Relaxed surfaces of Sr3Mg16 (P63/mmc)

Miller indices refer to the conventional cell with roughly a = 10.4 Å, c = 10.8 Å. A slab's termination, or an adsorbate's site, needn't be the most stable one. Unless it was free, the lattice is the bulk crystal's, which may come from another functional.

A (20-21) slab (96 Mg and 18 Sr atoms), relaxed in r2SCAN with the first 40 atoms held:
114
Lattice="10.3789 0 0 5.1894 23.7947 0 0 0 27.5517" pbc="T T F"
Mg 5.189 8.95 11.529
Mg 10.379 10.051 11.861
Mg 10.379 17.849 11.924
Mg 7.878 21.887 12.012
Mg 12.88 21.887 12.012
Mg 10.379 2.719 12.223
Mg 7.878 15.696 12.605
Mg 12.88 15.696 12.605
Mg 5.189 3.737 12.755
Mg 5.189 23.412 12.871
Mg 2.595 8.502 12.964
Mg 7.784 8.502 12.964
Mg 5.189 20.399 12.964
Mg 10.379 20.399 12.964
Mg 5.189 17.387 13.058
Mg 10.379 13.267 13.173
Mg 2.689 1.308 13.324
Mg 7.69 1.308 13.324
Mg 5.189 14.285 13.706
Mg 7.878 18.912 13.917
Mg 12.88 18.912 13.917
Mg 10.379 22.949 14.005
Mg 5.189 6.953 14.068
Mg 10.379 8.054 14.399
Sr 2.141 4.919 14.455
Sr 8.238 4.919 14.455
Mg 8.845 10.821 14.572
Mg 11.913 10.821 14.572
Sr 5.189 10.684 14.906
Mg 5.189 1.705 15.045
Mg 10.379 1.705 15.045
Mg 7.784 13.602 15.045
Mg 12.974 13.602 15.045
Sr 10.379 16.52 15.184
Mg 3.655 16.383 15.518
Mg 6.724 16.383 15.518
Sr 7.33 22.284 15.635
Sr 13.428 22.284 15.635
Mg 5.189 19.15 15.69
Mg 10.379 20.25 16.022
Mg 10.378 7.15 7.908
Mg 5.19 23.63 7.989
Mg 7.857 11.635 8.135
Mg 12.898 11.633 8.134
Mg 5.188 16.321 8.142
Mg 5.188 13.233 8.591
Mg 2.475 5.501 8.692
Mg 7.901 5.499 8.691
Mg 5.188 7.157 8.803
Mg 10.378 9.985 8.773
Mg 5.188 10.236 8.811
Mg 10.378 17.222 8.832
Mg 7.895 22.075 8.895
Mg 12.865 22.073 8.894
Mg 7.887 14.93 9.148
Mg 12.869 14.929 9.147
Mg 10.379 3.323 9.167
Mg 5.188 4.194 9.496
Mg 10.379 12.789 9.451
Mg 2.551 8.663 9.651
Mg 7.826 8.663 9.652
Mg 10.379 20.494 9.896
Sr 7.318 18.549 10.27
Sr 13.44 18.55 10.27
Mg 5.192 21.648 10.251
Mg 1.566 0.69 10.383
Mg 8.814 0.689 10.383
Sr 5.189 0.528 10.676
Mg 5.189 15.283 10.889
Mg 2.645 3.423 10.957
Mg 7.732 3.423 10.957
Mg 10.378 15.169 10.972
Sr 10.379 6.377 11.15
Mg 3.676 6.215 11.4
Mg 6.701 6.215 11.401
Sr 3.014 12.122 11.474
Sr 7.364 12.122 11.475
Mg 5.19 4.386 16.1
Mg 2.76 8.249 16.169
Mg 7.619 8.251 16.168
Mg 10.38 12.909 16.454
Mg 2.692 2.086 16.738
Mg 7.688 2.084 16.736
Mg 5.189 13.902 16.828
Mg 10.379 9.801 17.048
Mg 10.379 3.749 17.22
Mg 10.377 6.799 17.151
Mg 7.777 18.652 17.197
Mg 12.982 18.652 17.197
Mg 10.379 23.414 17.263
Mg 2.717 11.503 17.499
Mg 7.662 11.501 17.498
Mg 5.189 6.858 17.634
Mg 10.38 0.657 17.905
Mg 2.635 5.217 18.027
Mg 7.744 5.218 18.026
Mg 5.189 9.688 18.144
Mg 5.19 17.084 18.05
Sr 8.173 14.977 18.597
Sr 12.586 14.977 18.596
Mg 10.378 18.216 18.619
Mg 8.882 20.982 18.755
Mg 11.877 20.981 18.754
Sr 5.19 20.875 18.986
Mg 7.88 23.772 19.079
Mg 12.88 23.771 19.074
Sr 5.19 2.805 19.236
Mg 10.381 11.843 19.29
Mg 5.19 12.339 19.335
Mg 1.575 2.751 19.676
Mg 8.804 2.752 19.676
Sr 2.184 8.564 19.664
Sr 8.195 8.565 19.663
Mg 10.379 5.464 19.855

A (10-13) slab (128 Mg and 24 Sr atoms), relaxed in r2SCAN with the first 64 atoms held:
152
Lattice="10.3789 0 0 5.1894 29.1284 0 0 0 29.6152" pbc="T T F"
Mg 5.189 13.528 11.949
Mg 2.501 2.445 12.403
Mg 7.878 2.445 12.403
Mg 5.189 20.165 12.35
Sr 2.141 11.899 12.615
Sr 8.238 11.899 12.615
Mg 7.878 21.939 12.587
Mg 12.88 21.939 12.587
Mg 5.189 4.166 12.799
Mg 10.379 4.166 12.799
Mg 7.784 18.73 12.799
Mg 12.974 18.73 12.799
Mg 7.69 15.522 13.011
Mg 13.067 15.522 13.011
Sr 7.33 25.562 12.983
Sr 13.428 25.562 12.983
Mg 2.501 5.887 13.195
Mg 7.878 5.887 13.195
Mg 10.379 17.295 13.248
Mg 10.379 23.932 13.649
Mg 5.189 1.344 13.814
Mg 3.655 8.801 13.88
Mg 6.724 8.801 13.88
Sr 10.379 8.467 14.017
Mg 5.189 22.799 14.112
Mg 10.379 27.262 14.164
Mg 5.189 17.628 14.348
Mg 2.595 0.006 14.498
Mg 7.784 0.006 14.498
Mg 5.189 14.57 14.498
Mg 10.379 14.57 14.498
Mg 5.189 11.512 14.649
Mg 10.379 1.877 14.833
Mg 5.189 6.341 14.885
Sr 10.379 20.673 14.98
Mg 3.655 20.338 15.117
Mg 6.724 20.338 15.117
Mg 5.189 27.795 15.183
Mg 10.379 5.208 15.348
Mg 10.379 11.844 15.749
Mg 7.878 23.252 15.802
Mg 12.88 23.252 15.802
Sr 3.049 3.578 16.014
Sr 7.33 3.578 16.014
Mg 2.689 13.618 15.986
Mg 7.69 13.618 15.986
Mg 2.595 10.409 16.198
Mg 7.784 10.409 16.198
Mg 5.189 24.974 16.198
Mg 10.379 24.974 16.198
Mg 2.501 7.201 16.41
Mg 7.878 7.201 16.41
Sr 8.238 17.241 16.382
Sr 12.519 17.241 16.382
Mg 5.189 8.975 16.647
Mg 7.878 26.695 16.594
Mg 12.88 26.695 16.594
Mg 5.189 15.611 17.048
Mg 5.189 22.152 17.213
Mg 1.534 0.48 17.279
Mg 8.845 0.48 17.279
Sr 5.189 0.146 17.416
Mg 10.379 14.478 17.511
Mg 5.189 18.941 17.564
Mg 5.19 2.361 7.891
Mg 10.38 21.877 8.209
Mg 10.379 18.755 8.291
Mg 10.38 15.477 8.488
Mg 10.379 28.58 8.968
Mg 5.189 12.675 9.114
Mg 2.541 1.209 9.307
Mg 7.838 1.209 9.307
Mg 2.736 10.958 9.337
Mg 7.643 10.959 9.338
Mg 10.379 12.525 9.408
Sr 7.42 20.429 9.404
Sr 13.339 20.429 9.405
Mg 7.731 27.096 9.479
Mg 13.027 27.096 9.48
Sr 3.01 4.849 9.698
Sr 7.371 4.85 9.698
Mg 7.949 23.978 9.739
Mg 12.808 23.978 9.737
Mg 5.189 25.569 9.817
Mg 2.646 14.199 9.886
Mg 7.733 14.199 9.887
Mg 10.38 2.991 10.018
Mg 10.379 9.662 10.282
Mg 8.784 17.161 10.423
Mg 11.974 17.16 10.423
Sr 5.19 16.805 10.715
Mg 5.19 2.054 10.792
Mg 10.379 6.497 10.893
Mg 10.379 25.932 10.89
Mg 10.379 22.745 10.993
Mg 5.19 22.88 11.032
Mg 2.534 8.348 11.105
Mg 7.844 8.348 11.105
Mg 5.189 10.242 11.321
Mg 10.379 19.779 11.367
Mg 10.379 14.7 11.497
Sr 5.189 28.984 11.629
Mg 8.852 28.664 11.738
Mg 11.906 28.663 11.737
Mg 5.19 7.032 11.767
Mg 10.379 9.314 17.725
Mg 5.19 6.229 17.93
Mg 7.777 20.805 17.927
Mg 12.98 20.805 17.927
Mg 10.378 3.172 18.002
Mg 10.379 6.297 18.073
Sr 5.189 12.346 18.218
Mg 10.379 22.627 18.204
Mg 5.189 27.105 18.378
Mg 8.833 12.009 18.507
Mg 11.926 12.009 18.506
Mg 10.378 19.457 18.514
Mg 10.378 26.085 18.85
Mg 5.189 3.451 19.042
Mg 2.688 14.962 19.159
Mg 7.69 14.961 19.158
Sr 7.364 24.33 19.29
Sr 13.391 24.331 19.289
Mg 2.528 5.256 19.387
Mg 7.852 5.256 19.387
Mg 2.545 2.069 19.589
Mg 7.835 2.07 19.59
Mg 10.378 16.581 19.553
Sr 3.053 8.861 19.704
Sr 7.328 8.86 19.706
Mg 7.967 28.026 19.749
Mg 12.789 28.027 19.749
Mg 7.788 18.268 19.85
Mg 12.969 18.269 19.848
Mg 5.189 16.706 19.86
Mg 10.379 0.491 20.05
Mg 10.38 13.703 20.621
Sr 5.189 20.599 20.709
Mg 10.381 7.48 20.779
Mg 10.38 10.591 20.843
Mg 8.821 21.299 20.759
Mg 11.935 21.299 20.757
Mg 5.19 0.883 20.947
Mg 5.189 6.131 20.958
Mg 3.108 12.399 21.062
Mg 7.27 12.397 21.063
Mg 10.377 23.94 21.186
Sr 10.379 3.926 21.534
Mg 10.378 18.809 21.545
Mg 10.379 27.007 21.576
Mg 3.685 3.651 21.842
Mg 6.694 3.652 21.842

A (21-31) slab (128 Mg and 24 Sr atoms), relaxed in r2SCAN with the first 56 atoms held:
152
Lattice="15.1351 0 0 -2.6582 20.9152 0 0 0 28.5127" pbc="T T F"
Mg 1.875 10.748 11.98
Mg 10.836 0.159 12.097
Mg 3.916 0.757 12.262
Mg 3.507 5.85 12.348
Mg 11.286 8.361 12.443
Mg 11.052 11.884 12.521
Sr 13.581 2.766 12.637
Mg 2.905 15.347 12.57
Mg 2.454 18.687 12.56
Mg 4.367 8.865 12.803
Mg -0.654 19.284 13.087
Sr 4.996 12.587 13.205
Mg 11.374 20.07 13.218
Mg 1.403 7.866 13.308
Mg 6.238 6.595 13.381
Mg 13.806 6.595 13.381
Mg 4.909 17.052 13.381
Mg 12.477 17.052 13.381
Mg 11.074 5.323 13.454
Mg -1.555 14.035 13.544
Sr 7.481 0.603 13.557
Mg 10.472 14.821 13.675
Mg 8.11 4.325 13.96
Sr -1.104 10.424 14.125
Mg 1.425 1.305 14.242
Mg 7.365 15.418 14.202
Mg 6.914 18.758 14.193
Mg 1.191 4.829 14.32
Mg 8.97 7.34 14.414
Mg 8.561 12.433 14.501
Mg 1.641 13.031 14.665
Mg 10.602 2.442 14.783
Sr 4.545 3.416 14.896
Mg 2.68 10.005 15.004
Mg 10.247 10.005 15.004
Mg 1.351 20.463 15.004
Mg 8.918 20.463 15.004
Sr 0.814 16.594 15.113
Mg 9.893 17.569 15.226
Mg 3.719 6.98 15.344
Mg 11.934 7.578 15.508
Mg 11.525 12.671 15.595
Mg 4.169 15.182 15.689
Mg 13.581 1.253 15.816
Mg 13.13 4.592 15.806
Mg 3.935 18.705 15.767
Sr 6.464 9.587 15.884
Mg 12.384 15.686 16.049
Mg 10.022 5.19 16.334
Mg 6.914 5.976 16.465
Sr -2.122 19.408 16.452
Mg 0.45 2.958 16.628
Mg 8.018 2.958 16.628
Mg -0.879 13.416 16.628
Mg 6.689 13.416 16.628
Mg 9.42 14.687 16.555
Mg 5.712 4.744 7.937
Mg 5.34 14.573 8.019
Mg 5.156 19.79 8.03
Mg 6.461 1.755 8.066
Mg 7.946 6.659 8.369
Mg -1.679 20.293 8.394
Mg 0.327 6.774 8.519
Sr 0.916 10.759 8.561
Mg -0.781 17.163 8.595
Mg 6.679 17.253 8.586
Sr -0.02 2.993 8.671
Mg 7.012 9.555 8.678
Mg 8.834 3.882 8.9
Mg 8.299 14.702 8.913
Mg 8.054 19.957 9.036
Mg 0.358 14.357 9.061
Mg 3.396 1.64 9.249
Sr 2.991 16.958 9.339
Mg 11.484 2.111 9.429
Mg 2.991 5.041 9.364
Mg 9.786 8.582 9.435
Mg 9.484 11.741 9.523
Mg 6.446 12.391 9.763
Sr 12.052 5.858 9.878
Mg 12.134 10.131 9.858
Mg 3.32 13.301 9.988
Mg 8.63 1.041 10.054
Mg 4.38 10.3 10.121
Mg 10.743 20.809 10.116
Mg 5.501 7.167 10.217
Sr 11.967 14.673 10.209
Mg 0.492 19.398 10.218
Mg 3.224 20.65 10.213
Mg 2.424 8.021 10.362
Mg 12.59 18.423 10.692
Sr 6.006 3.583 11.044
Mg -0.644 8.607 11
Mg -1.181 11.929 11.011
Mg 5.886 15.395 11.022
Mg 5.722 18.906 11.097
Mg 0.988 0.558 11.184
Mg 0.506 5.606 11.243
Mg 8.701 6.206 11.377
Mg -0.028 16.51 11.576
Sr 9.031 17.482 11.556
Mg 8.461 13.674 11.735
Mg 2.215 3.2 11.803
Mg 9.85 3.183 11.765
Mg 0.894 13.575 11.859
Sr 7.834 9.785 12.026
Mg 3.952 12.097 16.746
Sr 0.266 7.466 16.759
Mg 6.437 20.832 16.786
Mg 6.015 0.689 16.946
Mg 0.997 11.12 17.229
Mg 2.898 1.311 17.424
Mg 2.519 4.781 17.351
Sr 6.855 17.203 17.449
Mg 9.413 8.149 17.511
Mg 9.209 11.653 17.458
Mg 1.849 14.144 17.612
Mg 1.385 19.234 17.722
Mg 9.615 19.852 17.847
Mg 3.513 9.206 18.127
Mg 3.147 16.8 18.171
Mg 11.969 6.309 18.349
Sr 12.456 10.188 18.308
Mg 10.689 16.787 18.314
Sr 11.416 2.455 18.388
Mg 5.388 3.341 18.393
Mg 4.698 6.276 18.53
Mg 11.799 13.747 18.516
Mg 14.83 1.146 18.862
Mg 14.551 4.548 18.912
Mg 4.78 14.292 18.867
Mg 4.372 19.471 18.936
Mg 6.05 11.41 19.006
Mg 6.56 8.397 19.15
Sr -0.851 16.41 19.183
Mg 7.839 1.58 19.386
Sr 8.353 5.338 19.606
Mg -0.19 12.792 19.635
Mg 1.974 6.789 19.73
Mg 2.883 12.004 19.688
Mg 7.198 20.279 19.755
Mg 4.868 0.573 19.851
Mg 0.811 9.716 19.861
Mg 8.832 10.099 19.897
Mg 11.754 19.181 19.92
Mg -0.563 20.274 19.863
Sr 8.412 14.078 19.957
Mg 14.141 7.325 20.13
Sr 2.336 3.149 20.398
Mg 8.902 17.895 20.354
Mg 2.115 15.028 20.503
Mg 1.842 18.275 20.567
